Relaxed surfaces of Ga2O3 (C2/m)

Miller indices refer to the conventional cell with roughly a = 14.8 Å, b = 3.0 Å, c = 27.8 Å, beta = 88.3°. A slab's termination, or an adsorbate's site, needn't be the most stable one. Unless it was free, the lattice is the bulk crystal's, which may come from another functional.

A (001) slab (24 Ga and 36 O atoms), relaxed in r2SCAN+rVV10:
60
Lattice="3.0426 0 0 -1.5213 7.4296 0 0 0 39.7165" pbc="T T F"
O 1.521 3.348 6.994
O 0 5.711 7.215
O 0 0.812 7.263
Ga 0 2.574 7.603
Ga 1.521 4.964 8.039
Ga 0 7.374 8.02
O 0 3.836 9.134
O 1.521 6.491 9.272
O 1.521 1.283 9.564
Ga 0 0.53 10.403
Ga 0 3.756 10.938
O 1.521 4.554 11.636
O 0 2.018 11.816
O 0 7.136 11.869
Ga 1.521 6.065 12.842
Ga 1.521 1.361 12.949
O 0 0.425 13.922
O 0 5.431 13.885
O 1.521 2.893 14.097
Ga 0 3.772 14.654
Ga 0 0.27 15.772
O 1.521 1.142 16.326
O 0 3.614 16.516
O 1.521 6.025 16.514
Ga 1.521 2.644 17.547
Ga 0 5.358 17.523
O 1.521 4.39 18.545
O 0 1.976 18.558
O 0 6.862 18.752
Ga 0 0.304 19.311
Ga 1.521 4.252 20.405
O 0 5.123 20.964
O 0 0.166 21.172
O 1.521 2.579 21.159
Ga 0 1.911 22.17
Ga 0 6.628 22.194
O 1.521 0.942 23.2
O 1.521 5.96 23.202
O 0 3.414 23.39
Ga 1.521 4.286 23.944
Ga 1.521 0.784 25.063
O 0 1.663 25.62
O 1.521 4.131 25.795
O 0 6.555 25.832
Ga 0 3.195 26.767
Ga 1.521 5.92 26.875
O 0 4.849 27.847
O 1.521 2.538 27.901
O 0 0.002 28.08
Ga 1.521 0.8 28.778
Ga 1.521 4.025 29.313
O 0 3.273 30.153
O 1.521 5.494 30.445
O 1.521 0.72 30.583
Ga 0 4.611 31.696
Ga 1.521 7.021 31.678
Ga 1.521 1.982 32.114
O 1.521 3.744 32.453
O 0 6.275 32.501
O 0 1.207 32.722
